Relaxed surfaces of Ti3P (P42/n)

Miller indices refer to the conventional cell with roughly a = 10.0 Å, c = 5.0 Å. A slab's termination, or an adsorbate's site, needn't be the most stable one. Unless it was free, the lattice is the bulk crystal's, which may come from another functional.

A (110) slab (16 P and 48 Ti atoms, net moment 2.2 μB), relaxed in r2SCAN:
64
Lattice="4.981 0 0 0 14.0504 0 0 0 27.2989" pbc="T T F"
Ti 3.851 3.822 7.505
Ti 1.13 10.847 7.505
Ti 2.604 1.235 7.628
Ti 2.377 8.26 7.628
P 0.138 1.71 7.666
P 4.843 8.735 7.666
Ti 0.136 6.264 7.93
Ti 4.845 13.289 7.93
P 2.622 5.853 8.279
P 2.359 12.878 8.279
Ti 1.389 3.642 8.802
Ti 3.592 10.667 8.802
Ti 1.28 0.711 9.881
Ti 3.701 7.736 9.881
Ti 3.908 2.185 9.961
Ti 1.073 9.211 9.961
Ti 3.893 4.858 10.288
Ti 1.088 11.883 10.288
Ti 1.305 6.298 10.391
Ti 3.676 13.323 10.391
Ti 1.417 3.347 11.489
Ti 3.564 10.372 11.489
P 2.669 1.153 11.901
P 2.312 8.178 11.901
Ti 0.149 0.78 12.466
P 0.172 5.285 12.492
Ti 4.832 7.805 12.466
P 4.809 12.31 12.492
Ti 3.786 3.261 12.922
Ti 2.635 5.843 12.879
Ti 1.195 10.286 12.922
Ti 2.346 12.868 12.879
Ti 2.346 1.183 14.42
Ti 1.195 3.764 14.377
Ti 2.635 8.208 14.42
Ti 3.786 10.789 14.377
P 4.809 1.74 14.807
Ti 4.832 6.245 14.833
P 0.172 8.765 14.807
Ti 0.149 13.27 14.833
P 2.312 5.872 15.398
P 2.669 12.898 15.398
Ti 3.564 3.678 15.81
Ti 1.417 10.704 15.81
Ti 3.676 0.727 16.908
Ti 1.305 7.752 16.908
Ti 1.088 2.167 17.011
Ti 3.893 9.193 17.011
Ti 1.073 4.84 17.338
Ti 3.908 11.865 17.338
Ti 3.701 6.315 17.418
Ti 1.28 13.34 17.418
Ti 3.592 3.383 18.497
Ti 1.389 10.409 18.497
P 2.359 1.173 19.02
P 2.622 8.198 19.02
Ti 4.845 0.762 19.369
Ti 0.136 7.787 19.369
P 4.843 5.315 19.633
P 0.138 12.34 19.633
Ti 2.377 5.79 19.671
Ti 2.604 12.815 19.671
Ti 1.13 3.203 19.794
Ti 3.851 10.228 19.794

A (100) slab (16 P and 48 Ti atoms, net moment 7.9 μB), relaxed in r2SCAN:
64
Lattice="4.981 0 0 0 9.9351 0 0 0 33.997" pbc="T T F"
P 2.345 5.418 7.429
Ti 4.878 5.884 7.542
Ti 3.427 1.54 8.051
Ti 1.163 3.262 8.243
Ti 2.664 7.717 8.477
Ti 1.174 0.294 8.868
P 0.178 7.885 9.025
Ti 3.684 4.261 9.219
Ti 1.313 5.674 9.886
P 4.814 2.053 10.012
Ti 3.759 9.599 10.226
Ti 2.351 2.205 10.638
Ti 3.903 6.637 10.939
Ti 1.42 8.505 11.156
P 2.678 4.538 11.633
Ti 0.16 3.869 11.742
Ti 0.143 1.084 12.324
P 2.657 0.428 12.447
Ti 1.431 6.385 12.868
Ti 3.909 8.278 13.093
Ti 2.327 2.768 13.431
Ti 3.793 5.304 13.823
P 4.794 2.896 14.081
Ti 1.295 9.239 14.181
Ti 3.68 0.687 14.849
P 0.18 7.037 14.948
Ti 1.189 4.629 15.207
Ti 2.645 7.165 15.608
Ti 1.066 1.654 15.928
Ti 3.554 3.553 16.168
P 2.306 9.5 16.583
Ti 4.822 8.838 16.712
Ti 4.822 6.065 17.285
P 2.306 5.403 17.414
Ti 3.554 1.414 17.829
Ti 1.066 3.313 18.068
Ti 2.645 7.737 18.389
Ti 1.189 0.338 18.79
P 0.18 7.866 19.049
Ti 3.68 4.281 19.148
Ti 1.295 5.664 19.816
P 4.794 2.071 19.916
Ti 3.793 9.599 20.174
Ti 2.327 2.2 20.566
Ti 3.909 6.624 20.904
Ti 1.431 8.518 21.129
P 2.657 4.539 21.55
Ti 0.143 3.883 21.673
Ti 0.16 1.098 22.255
P 2.678 0.43 22.364
Ti 1.42 6.397 22.841
Ti 3.903 8.266 23.058
Ti 2.351 2.762 23.359
Ti 3.759 5.303 23.771
P 4.814 2.914 23.985
Ti 1.313 9.229 24.111
Ti 3.684 0.706 24.778
P 0.178 7.017 24.972
Ti 1.174 4.674 25.129
Ti 2.664 7.186 25.52
Ti 1.163 1.705 25.754
Ti 3.427 3.428 25.946
Ti 4.878 9.019 26.455
P 2.345 9.484 26.568

A (210) slab (24 P and 72 Ti atoms, net moment 13.1 μB), relaxed in r2SCAN:
96
Lattice="4.981 0 0 0 22.2156 0 0 0 27.3432" pbc="T T F"
Ti 1.276 15.484 7.466
P 4.944 17.621 7.569
Ti 3.823 2.252 7.799
P 2.59 20.596 7.932
Ti 4.918 11.041 8.027
Ti 3.636 5.179 8.129
Ti 3.659 8.392 8.141
Ti 2.482 18.074 8.073
Ti 1.213 3.66 8.182
P 2.39 10.595 8.222
Ti 2.648 13.086 8.21
Ti 0.101 20.042 8.323
Ti 1.451 0.625 8.358
P 0.152 13.511 8.536
Ti 0.903 6.516 8.835
Ti 3.779 15.616 8.843
Ti 3.802 22.201 9.578
Ti 1.125 8.969 9.813
P 0.16 2.047 9.902
Ti 0.152 17.794 10.081
P 2.285 4.966 10.209
Ti 1.428 14.991 10.179
Ti 2.616 2.459 10.347
Ti 3.699 10.313 10.342
Ti 1.307 11.888 10.31
Ti 2.323 19.754 10.325
Ti 3.538 7.201 10.417
P 2.665 17.25 10.473
Ti 4.798 4.444 10.599
Ti 3.928 13.226 10.84
P 4.783 20.172 10.854
Ti 1.179 0.003 11.141
Ti 1.187 6.641 11.822
P 4.809 8.698 12.028
Ti 3.904 15.664 11.999
Ti 4.807 2.213 12.383
P 2.688 11.64 12.363
Ti 1.295 17.006 12.533
Ti 3.67 18.53 12.519
Ti 3.545 21.686 12.457
Ti 2.638 4.204 12.613
Ti 2.347 9.114 12.566
Ti 1.427 13.856 12.649
P 2.297 1.683 12.77
Ti 0.173 11.111 12.792
P 0.172 4.615 13.133
Ti 1.043 19.886 13.073
Ti 3.788 6.671 13.357
Ti 3.788 13.323 13.986
P 0.172 15.379 14.21
Ti 1.043 0.108 14.27
Ti 0.173 8.883 14.551
P 2.297 18.311 14.574
Ti 1.427 6.138 14.694
Ti 2.638 15.79 14.731
Ti 3.67 1.464 14.824
Ti 1.295 2.988 14.811
Ti 2.347 10.88 14.777
Ti 3.545 20.523 14.886
P 2.688 8.354 14.98
Ti 4.807 17.781 14.961
Ti 3.904 4.33 15.345
P 4.809 11.296 15.315
Ti 1.187 13.353 15.521
Ti 1.179 19.992 16.202
Ti 3.928 6.768 16.503
P 4.783 22.037 16.489
Ti 4.798 15.55 16.744
P 2.665 2.744 16.871
Ti 3.538 12.793 16.926
Ti 2.323 0.24 17.018
Ti 1.307 8.106 17.033
Ti 3.699 9.681 17.001
Ti 2.616 17.535 16.996
P 2.285 15.028 17.134
Ti 1.428 5.003 17.164
Ti 0.152 2.2 17.262
P 0.16 17.947 17.442
Ti 1.125 11.025 17.53
Ti 3.802 20.009 17.765
Ti 3.779 4.378 18.5
Ti 0.903 13.478 18.508
P 0.152 6.483 18.808
Ti 1.451 19.369 18.986
Ti 0.101 22.167 19.02
Ti 2.648 6.908 19.133
P 2.39 9.399 19.122
Ti 3.659 11.602 19.202
Ti 3.636 14.815 19.214
Ti 1.213 16.334 19.161
Ti 2.482 1.92 19.27
Ti 4.918 8.953 19.316
P 2.59 21.614 19.411
Ti 3.823 17.742 19.544
P 4.944 2.373 19.774
Ti 1.276 4.51 19.877

A (101) slab (24 P and 72 Ti atoms, net moment 2.4 μB), relaxed in r2SCAN:
96
Lattice="9.9351 0 0 0 11.1138 0 0 0 27.6347" pbc="T T F"
P 2.881 1.865 7.44
Ti 8.336 9.913 7.545
Ti 7.744 6.858 7.697
Ti 3.527 4.273 7.893
Ti 1.06 0.218 8.103
Ti 0.638 3.005 8.117
P 5.404 6.068 8.132
Ti 5.731 8.622 8.068
Ti 5.262 2.037 8.448
Ti 3.834 10.807 8.387
P 9.468 5.263 8.525
Ti 0.272 7.766 8.516
Ti 7.113 4.303 8.795
Ti 8.259 1.424 8.866
Ti 3.407 7.166 9.174
P 2.057 9.365 9.304
P 7.846 8.473 9.483
Ti 6.619 10.669 9.806
Ti 2.741 2.455 9.948
Ti 1.633 5.248 9.974
Ti 9.596 10.064 10.08
P 0.443 1.414 10.176
Ti 4.636 4.541 10.173
P 4.503 0.708 10.535
Ti 9.214 3.567 10.52
Ti 6.052 7.01 10.466
Ti 8.869 6.511 10.675
Ti 4.3 9.192 10.656
Ti 6.382 2.362 10.995
P 7.041 4.791 11.242
Ti 2.191 11.05 11.235
Ti 1.404 8.051 11.329
Ti 8.526 0.877 11.83
P 2.9 4.166 11.938
Ti 7.742 8.969 11.991
Ti 3.549 6.587 12.115
Ti 1.1 2.449 12.453
Ti 5.66 10.869 12.514
Ti 0.687 5.336 12.592
Ti 3.852 1.927 12.709
P 5.405 8.257 12.687
Ti 5.306 4.372 12.962
P 9.508 7.499 13.045
Ti 0.339 9.972 13.067
Ti 8.28 3.68 13.18
Ti 7.173 6.489 13.202
Ti 3.313 9.391 13.498
P 2.061 0.489 13.779
P 7.874 10.673 13.855
Ti 6.622 1.771 14.137
Ti 2.762 4.673 14.432
Ti 1.655 7.482 14.454
Ti 9.596 1.19 14.568
P 0.427 3.663 14.59
Ti 4.629 6.79 14.673
P 4.53 2.905 14.948
Ti 6.083 9.235 14.926
Ti 9.248 5.826 15.043
Ti 4.275 0.293 15.121
Ti 8.835 8.713 15.182
Ti 6.387 4.575 15.52
Ti 2.193 2.193 15.643
P 7.035 6.996 15.697
Ti 1.409 10.285 15.805
Ti 8.531 3.111 16.305
Ti 7.744 0.112 16.4
P 2.894 6.371 16.393
Ti 3.553 8.8 16.64
Ti 5.635 1.97 16.978
Ti 1.066 4.651 16.96
Ti 0.721 7.595 17.114
P 5.432 10.454 17.099
Ti 3.883 4.152 17.168
Ti 5.299 6.621 17.461
P 9.492 9.748 17.459
Ti 0.34 1.098 17.555
Ti 8.302 5.914 17.661
Ti 7.194 8.707 17.687
Ti 3.316 0.493 17.829
P 2.09 2.689 18.152
P 7.878 1.797 18.331
Ti 6.528 3.996 18.461
Ti 2.823 6.859 18.84
Ti 1.676 9.738 18.769
Ti 9.663 3.396 19.119
P 0.467 5.899 19.11
Ti 6.101 0.355 19.248
Ti 4.673 9.125 19.187
P 4.531 5.094 19.502
Ti 9.297 8.157 19.517
Ti 8.875 10.944 19.532
Ti 4.204 2.54 19.567
Ti 6.408 6.889 19.742
Ti 2.191 4.304 19.938
Ti 1.599 1.249 20.09
P 7.054 9.297 20.195

A (001) slab (24 P and 72 Ti atoms, net moment 10.1 μB), relaxed in r2SCAN:
96
Lattice="9.9351 0 0 0 9.9351 0 0 0 29.9583" pbc="T T F"
P 7.017 5.38 7.649
Ti 8.741 7.178 7.606
Ti 6.162 7.725 7.606
P 7.886 9.522 7.649
Ti 4.644 5.758 8.63
Ti 0.324 9.145 8.63
Ti 1.681 6.459 8.744
Ti 3.287 8.444 8.744
Ti 5.667 0.3 8.772
Ti 9.235 4.668 8.772
Ti 8.453 1.573 9.073
Ti 6.449 3.395 9.073
Ti 2.176 1.047 9.903
Ti 2.791 3.92 9.903
P 9.482 7.04 9.89
P 5.42 7.863 9.89
P 4.49 2.085 10.124
P 0.478 2.883 10.124
Ti 7.165 6.044 10.123
Ti 7.738 8.858 10.123
Ti 3.544 6.602 11.041
Ti 1.424 8.301 11.041
Ti 0.719 5.295 11.149
Ti 4.248 9.607 11.149
Ti 9.616 0.678 11.271
Ti 6.607 1.406 11.333
Ti 8.296 3.562 11.333
Ti 5.287 4.29 11.271
P 2.067 0.438 12.323
P 2.9 4.529 12.323
Ti 8.823 7.163 12.374
Ti 6.08 7.739 12.374
Ti 3.881 2.199 12.629
Ti 1.087 2.769 12.629
P 7.035 5.393 12.667
P 7.868 9.509 12.667
Ti 1.656 6.37 13.59
Ti 3.312 8.533 13.59
Ti 4.631 5.664 13.686
Ti 0.336 9.239 13.686
Ti 5.672 0.343 13.786
Ti 9.23 4.625 13.786
Ti 8.512 1.649 13.934
Ti 6.391 3.318 13.934
Ti 2.196 1.097 14.831
Ti 2.772 3.871 14.831
P 9.501 7.029 14.805
P 5.401 7.873 14.805
Ti 7.163 6.064 15.128
Ti 7.74 8.839 15.128
P 4.534 2.062 15.153
P 0.434 2.906 15.153
Ti 3.545 6.617 16.024
Ti 1.423 8.286 16.024
Ti 0.705 5.31 16.172
Ti 4.263 9.592 16.172
Ti 9.599 0.696 16.273
Ti 5.304 4.271 16.273
Ti 6.623 1.402 16.369
Ti 8.279 3.565 16.369
P 2.067 0.426 17.292
P 2.9 4.542 17.292
Ti 8.848 7.166 17.33
Ti 6.055 7.736 17.33
Ti 3.855 2.196 17.585
Ti 1.112 2.772 17.585
P 7.035 5.406 17.635
P 7.868 9.497 17.635
Ti 1.639 6.373 18.625
Ti 3.328 8.53 18.625
Ti 4.648 5.645 18.687
Ti 0.319 9.258 18.687
Ti 5.687 0.328 18.81
Ti 9.216 4.64 18.81
Ti 8.511 1.634 18.918
Ti 6.391 3.333 18.918
Ti 2.197 1.077 19.835
Ti 2.77 3.891 19.835
P 9.457 7.053 19.834
P 5.446 7.85 19.834
P 4.515 2.073 20.069
P 0.453 2.895 20.069
Ti 7.144 6.015 20.056
Ti 7.759 8.888 20.056
Ti 3.486 6.54 20.885
Ti 1.482 8.363 20.885
Ti 6.648 1.491 21.214
Ti 8.254 3.477 21.214
Ti 0.7 5.267 21.187
Ti 4.268 9.635 21.187
Ti 9.611 0.79 21.328
Ti 5.291 4.177 21.328
P 2.049 0.413 22.31
P 2.919 4.555 22.31
Ti 3.773 2.21 22.352
Ti 1.194 2.757 22.352

A (310) slab (32 P and 96 Ti atoms, net moment 6.6 μB), relaxed in r2SCAN:
128
Lattice="4.981 0 0 0 31.4176 0 0 0 28.9873" pbc="T T F"
Ti 0.111 25.306 7.643
P 2.639 24.813 7.691
Ti 3.74 29.843 7.653
P 0.093 0.518 7.984
Ti 2.378 27.287 8.052
P 4.869 27.691 8.354
Ti 2.553 0.914 8.536
P 2.428 3.417 8.74
Ti 1.187 29.749 9.025
Ti 4.915 2.818 9.051
Ti 1.168 7.276 9.123
Ti 3.815 23.059 9.138
Ti 3.551 5.59 9.457
Ti 1.484 21.408 9.494
Ti 3.78 8.624 9.689
Ti 1.352 10.141 9.84
Ti 1.281 24.35 9.761
Ti 3.693 25.85 9.944
Ti 3.601 28.988 10.23
Ti 1.318 13.335 10.294
Ti 4.859 0.349 10.502
Ti 1.197 4.789 10.579
Ti 0.023 16 10.588
Ti 1.058 27.13 10.646
Ti 4.074 11.373 10.725
P 2.548 15.544 10.691
Ti 3.759 20.498 10.661
P 2.341 31.173 10.812
Ti 2.677 2.254 10.999
Ti 2.248 18.037 11.003
P 4.836 6.79 11.177
P 0.14 22.518 11.21
P 4.75 18.334 11.505
P 0.218 2.604 11.578
Ti 2.38 7.135 11.672
Ti 2.608 22.852 11.746
P 2.699 9.644 11.872
Ti 3.826 13.681 12.036
P 2.3 25.373 11.958
Ti 3.822 4.593 12.129
Ti 1.182 20.323 12.142
Ti 1.091 29.401 12.107
Ti 0.19 9.075 12.187
Ti 4.813 24.782 12.289
Ti 1.44 11.841 12.377
Ti 3.558 27.526 12.523
Ti 1.245 14.953 12.752
Ti 3.701 30.66 12.826
Ti 1.331 0.757 13.014
Ti 3.622 16.506 12.961
Ti 1.462 3.881 13.363
Ti 3.524 19.587 13.355
Ti 3.952 2.014 13.737
Ti 0.189 6.609 13.654
Ti 3.792 11.082 13.698
Ti 1.013 17.743 13.704
Ti 4.792 22.328 13.71
Ti 1.197 26.805 13.776
P 2.699 6.033 13.966
P 2.275 21.743 14.028
Ti 2.353 8.551 14.15
P 0.163 13.093 14.179
Ti 2.626 24.267 14.238
P 4.819 28.815 14.268
P 4.819 8.886 14.719
Ti 2.626 13.434 14.749
P 0.163 24.609 14.808
Ti 2.353 29.15 14.837
P 2.699 0.251 15.021
P 2.275 15.958 14.959
Ti 1.197 10.896 15.212
Ti 3.952 4.269 15.25
Ti 4.792 15.373 15.277
Ti 1.013 19.958 15.283
Ti 3.792 26.62 15.289
Ti 0.189 31.092 15.333
Ti 1.462 2.403 15.624
Ti 3.524 18.114 15.633
Ti 1.331 5.526 15.973
Ti 3.622 21.195 16.026
Ti 3.701 7.042 16.161
Ti 1.245 22.748 16.236
Ti 3.558 10.175 16.465
Ti 1.44 25.86 16.61
Ti 4.813 12.919 16.698
Ti 1.182 17.378 16.846
Ti 0.19 28.626 16.8
Ti 3.822 1.691 16.859
Ti 1.091 8.3 16.88
P 2.3 12.328 17.029
Ti 3.826 24.02 16.951
P 2.699 28.058 17.116
Ti 2.608 14.849 17.241
Ti 2.38 30.566 17.315
P 0.218 3.679 17.409
P 4.75 19.367 17.482
P 0.14 15.183 17.777
P 4.836 30.911 17.811
Ti 2.677 4.029 17.988
Ti 2.248 19.664 17.985
P 2.341 6.528 18.176
Ti 1.058 10.571 18.341
Ti 3.759 17.203 18.326
P 2.548 22.157 18.296
Ti 4.074 26.328 18.263
Ti 1.197 1.494 18.409
Ti 0.023 21.701 18.399
Ti 4.859 5.935 18.485
Ti 1.318 24.366 18.693
Ti 3.601 8.713 18.757
Ti 3.693 11.852 19.044
Ti 1.352 27.56 19.148
Ti 1.281 13.351 19.226
Ti 3.78 29.077 19.298
Ti 3.551 0.694 19.531
Ti 1.484 16.293 19.493
Ti 3.815 14.642 19.85
Ti 4.915 3.466 19.936
Ti 1.168 30.425 19.864
Ti 1.187 7.952 19.962
P 2.428 2.866 20.247
Ti 2.553 5.37 20.452
P 4.869 10.01 20.634
Ti 2.378 10.414 20.935
P 0.093 5.765 21.004
Ti 3.74 7.859 21.334
Ti 0.111 12.395 21.344
P 2.639 12.888 21.296

A (120) slab (24 P and 72 Ti atoms, net moment 1.1 μB), relaxed in r2SCAN:
96
Lattice="4.981 0 0 0 22.2156 0 0 0 29.7339" pbc="T T F"
Ti 2.266 12.108 7.577
Ti 3.552 9.59 7.895
P 4.771 11.746 8.006
P 2.315 7.605 8.656
Ti 1.553 15.429 8.739
Ti 4.828 7.135 8.756
Ti 3.839 13.939 8.935
Ti 1.062 9.793 9.142
Ti 2.616 5.307 9.641
Ti 3.875 16.825 9.677
P 2.698 19.04 9.82
Ti 1.218 12.766 9.857
Ti 1.371 2.83 10.027
P 0.123 5.003 10.089
Ti 0.162 19.577 10.094
Ti 3.57 11.378 10.225
Ti 3.54 8.733 10.705
P 0.189 14.98 10.749
Ti 0.14 0.273 10.831
P 2.644 0.878 10.83
Ti 1.314 17.304 10.997
Ti 1.191 7.298 11.061
Ti 3.875 3.059 11.278
Ti 2.645 14.831 11.358
Ti 2.368 20.725 11.652
Ti 1.068 10.301 11.801
Ti 3.786 6.083 11.969
P 2.322 12.445 12.189
Ti 3.683 18.223 12.181
Ti 1.396 4.673 12.315
Ti 4.842 13.083 12.378
P 4.827 20.534 12.373
Ti 1.441 2.025 12.835
P 4.794 8.338 12.855
Ti 4.835 15.82 13.102
Ti 3.798 0.589 13.187
Ti 3.682 10.649 13.202
P 2.319 16.459 13.284
Ti 2.333 8.161 13.504
Ti 1.095 18.633 13.538
Ti 3.897 3.604 13.916
Ti 2.649 14.082 14.117
Ti 1.207 21.602 14.138
P 2.658 5.765 14.28
Ti 1.294 11.584 14.436
Ti 0.141 6.412 14.486
Ti 3.572 20.198 14.529
P 0.182 13.905 14.757
P 0.182 1.646 14.976
Ti 0.141 9.139 15.247
Ti 3.572 17.569 15.205
Ti 1.294 3.967 15.298
P 2.658 9.786 15.454
Ti 2.649 1.469 15.617
Ti 1.207 16.164 15.596
Ti 3.897 11.947 15.818
Ti 2.333 7.39 16.23
Ti 1.095 19.134 16.196
Ti 3.682 4.902 16.532
Ti 3.798 14.962 16.547
P 2.319 21.308 16.45
Ti 4.835 21.947 16.632
P 4.794 7.213 16.879
Ti 1.441 13.526 16.898
Ti 4.842 2.468 17.355
Ti 1.396 10.878 17.419
P 4.827 17.232 17.361
P 2.322 3.105 17.545
Ti 3.683 19.543 17.553
Ti 3.786 9.468 17.764
Ti 1.068 5.25 17.933
Ti 2.368 17.042 18.082
Ti 2.645 0.72 18.376
Ti 3.875 12.492 18.456
Ti 1.191 8.253 18.673
Ti 1.314 20.463 18.737
P 2.644 14.673 18.903
Ti 0.14 15.278 18.903
P 0.189 0.571 18.985
Ti 3.54 6.818 19.028
Ti 3.57 4.173 19.508
P 0.123 10.548 19.644
Ti 0.162 18.19 19.64
Ti 1.371 12.721 19.706
Ti 1.218 2.785 19.877
P 2.698 18.726 19.914
Ti 2.616 10.244 20.092
Ti 3.875 20.942 20.057
Ti 1.062 5.758 20.592
Ti 3.839 1.612 20.799
Ti 1.553 0.122 20.995
Ti 4.828 8.416 20.978
P 2.315 7.946 21.077
P 4.771 3.805 21.728
Ti 3.552 5.961 21.839
Ti 2.266 3.443 22.157

A (130) slab (32 P and 96 Ti atoms, net moment 1.4 μB), relaxed in r2SCAN:
128
Lattice="4.981 0 0 0 31.4176 0 0 0 27.5947" pbc="T T F"
Ti 2.712 6.357 7.512
Ti 2.269 22.066 7.512
P 0.213 6.071 7.986
P 4.768 21.779 7.986
Ti 1.42 3.92 8.208
Ti 3.417 9.857 8.187
Ti 3.561 19.629 8.208
Ti 1.564 25.565 8.187
Ti 1.14 8.391 8.586
Ti 3.841 24.099 8.586
P 2.267 13.607 8.781
P 2.714 29.316 8.781
Ti 1.099 11.379 8.923
Ti 3.882 27.088 8.923
Ti 4.802 14.177 8.978
Ti 0.179 29.886 8.978
P 2.689 2.076 9.241
P 2.292 17.785 9.241
Ti 0.185 1.474 9.321
Ti 4.796 17.183 9.321
Ti 3.919 4.3 9.386
Ti 1.062 20.009 9.386
Ti 3.763 7.365 9.656
Ti 1.218 23.074 9.656
Ti 1.419 6.02 10.222
P 4.788 9.692 10.233
Ti 3.655 12.034 10.169
Ti 3.562 21.729 10.222
P 0.193 25.401 10.233
Ti 1.326 27.743 10.169
Ti 2.587 15.537 10.363
Ti 2.394 31.245 10.363
Ti 2.331 9.63 10.861
Ti 2.65 25.339 10.861
Ti 1.474 3.468 11.083
P 0.129 15.442 11.106
Ti 3.507 19.176 11.083
P 4.852 31.151 11.106
Ti 1.279 13.121 11.221
Ti 3.702 28.83 11.221
Ti 3.823 2.092 11.616
Ti 1.158 17.801 11.616
Ti 3.905 5.181 11.931
Ti 1.076 20.89 11.931
P 2.659 7.374 12.005
P 2.322 23.083 12.005
Ti 0.14 8.033 12.106
Ti 4.841 23.742 12.106
Ti 0.13 10.853 12.45
Ti 4.851 26.562 12.45
P 2.646 11.515 12.547
Ti 3.869 13.706 12.513
P 2.335 27.224 12.547
Ti 1.112 29.415 12.513
Ti 1.229 1.03 12.716
Ti 3.752 16.738 12.716
P 0.197 3.387 13.247
P 4.784 19.096 13.247
Ti 1.301 5.729 13.252
Ti 1.386 15.397 13.292
Ti 3.68 21.438 13.252
Ti 3.595 31.106 13.292
Ti 2.317 9.266 13.69
Ti 2.664 24.975 13.69
Ti 2.664 3.301 13.905
Ti 2.317 19.009 13.905
Ti 3.68 6.838 14.343
P 4.784 9.18 14.348
Ti 1.386 12.879 14.303
Ti 1.301 22.547 14.343
P 0.197 24.889 14.348
Ti 3.595 28.588 14.303
Ti 3.752 11.537 14.879
Ti 1.229 27.246 14.879
P 2.335 1.052 15.048
P 2.646 16.761 15.048
Ti 4.851 1.714 15.145
Ti 3.869 14.57 15.081
Ti 0.13 17.423 15.145
Ti 1.112 30.279 15.081
Ti 4.841 4.534 15.489
Ti 0.14 20.243 15.489
P 2.322 5.193 15.589
P 2.659 20.902 15.589
Ti 1.076 7.386 15.664
Ti 3.905 23.095 15.664
Ti 1.158 10.475 15.979
Ti 3.823 26.184 15.979
Ti 1.279 15.155 16.373
Ti 3.702 30.864 16.373
Ti 3.507 9.1 16.512
P 0.129 12.834 16.489
Ti 1.474 24.808 16.512
P 4.852 28.543 16.489
Ti 2.65 2.937 16.734
Ti 2.331 18.646 16.734
Ti 2.587 12.739 17.232
Ti 2.394 28.448 17.232
Ti 1.326 0.533 17.426
P 0.193 2.875 17.361
Ti 3.562 6.547 17.372
Ti 3.655 16.242 17.426
P 4.788 18.584 17.361
Ti 1.419 22.256 17.372
Ti 1.218 5.202 17.938
Ti 3.763 20.911 17.938
Ti 1.062 8.267 18.209
Ti 3.919 23.976 18.209
Ti 4.796 11.093 18.274
Ti 0.185 26.802 18.274
P 2.292 10.491 18.354
P 2.689 26.2 18.354
Ti 4.802 14.099 18.617
Ti 0.179 29.808 18.617
Ti 3.882 1.188 18.672
Ti 1.099 16.897 18.672
P 2.267 14.669 18.813
P 2.714 30.378 18.813
Ti 3.841 4.176 19.009
Ti 1.14 19.885 19.009
Ti 1.564 2.71 19.408
Ti 3.561 8.647 19.387
Ti 3.417 18.419 19.408
Ti 1.42 24.356 19.387
P 4.768 6.496 19.609
P 0.213 22.205 19.609
Ti 2.269 6.21 20.083
Ti 2.712 21.919 20.083

A (111) slab (24 P and 72 Ti atoms, net moment 4.8 μB), relaxed in r2SCAN:
96
Lattice="11.1138 0 0 2.2324 10.8873 0 0 0 26.7025" pbc="T T F"
Ti 10.943 4.085 7.639
P 8.519 4.793 7.771
Ti 0.453 1.252 7.95
Ti 3.306 7.699 7.862
Ti 9.786 7.015 8.041
P 4.051 10.089 8.049
Ti 6.803 6.579 8.187
P 11.911 8.227 8.151
P 5.042 2.715 8.393
Ti 2.526 3.086 8.354
Ti 3.963 0.464 8.484
Ti 9.095 2.5 8.609
Ti 8.089 9.297 8.637
Ti 4.352 5.126 8.848
Ti 1.308 5.855 9.006
Ti 10.844 10.344 8.963
Ti 6.814 4.071 9.6
Ti 5.311 8.603 9.597
Ti 6.536 1.172 9.796
Ti 2.303 9.381 9.822
Ti 9.705 5.123 10.041
P 10.418 0.914 10.117
Ti 1.931 0.668 10.2
Ti 11.59 3.163 10.213
P 5.844 6.256 10.497
Ti 8.006 7.471 10.483
Ti 10.88 7.899 10.527
P 2.67 4.422 10.554
Ti 4.091 2.328 10.75
Ti 3.369 6.954 10.756
P 9.193 9.788 10.826
Ti 6.765 10.292 11.196
Ti 8.758 2.401 11.375
P 6.333 2.908 11.814
Ti 12.164 5.725 11.875
Ti 11.439 10.325 11.875
Ti 4.622 4.772 12.127
Ti 7.534 5.2 12.138
P 1.746 8.242 12.12
P 9.691 6.414 12.205
Ti 0.254 1.151 12.432
Ti 3.945 9.491 12.408
P 2.855 0.838 12.501
Ti 5.856 7.58 12.609
Ti 6.737 0.644 12.695
Ti 2.139 3.262 12.802
Ti 10.237 4.031 12.982
Ti 8.685 8.617 13.026
Ti 4.613 2.231 13.676
Ti 3.061 6.817 13.72
Ti 11.159 7.586 13.9
Ti 6.561 10.204 14.008
Ti 7.442 3.268 14.093
P 10.443 10.01 14.202
Ti 9.353 1.357 14.295
Ti 13.044 9.697 14.271
P 3.607 4.434 14.497
P 11.553 2.606 14.583
Ti 5.764 5.648 14.565
Ti 8.676 6.076 14.576
Ti 1.859 0.523 14.827
Ti 1.134 5.123 14.828
P 6.965 7.94 14.888
Ti 4.54 8.447 15.328
Ti 6.533 0.556 15.506
P 4.105 1.06 15.877
Ti 9.929 3.894 15.946
Ti 9.207 8.52 15.953
P 10.628 6.426 16.148
Ti 2.418 2.949 16.175
Ti 5.292 3.377 16.22
P 7.454 4.592 16.205
Ti 1.708 7.685 16.49
Ti 11.367 10.18 16.502
P 2.88 9.934 16.585
Ti 3.593 5.725 16.662
Ti 10.995 1.467 16.88
Ti 6.762 9.676 16.907
Ti 7.987 2.245 17.105
Ti 6.484 6.777 17.103
Ti 2.454 0.504 17.74
Ti 11.99 4.993 17.696
Ti 8.946 5.722 17.855
Ti 5.209 1.551 18.065
Ti 4.203 8.348 18.094
Ti 9.335 10.384 18.219
Ti 10.772 7.762 18.348
P 8.256 8.133 18.309
Ti 6.495 4.269 18.516
P 1.387 2.621 18.552
P 9.247 0.759 18.653
Ti 3.512 3.833 18.661
Ti 9.992 3.149 18.84
Ti 12.845 9.596 18.753
P 4.779 6.055 18.932
Ti 2.355 6.763 19.063
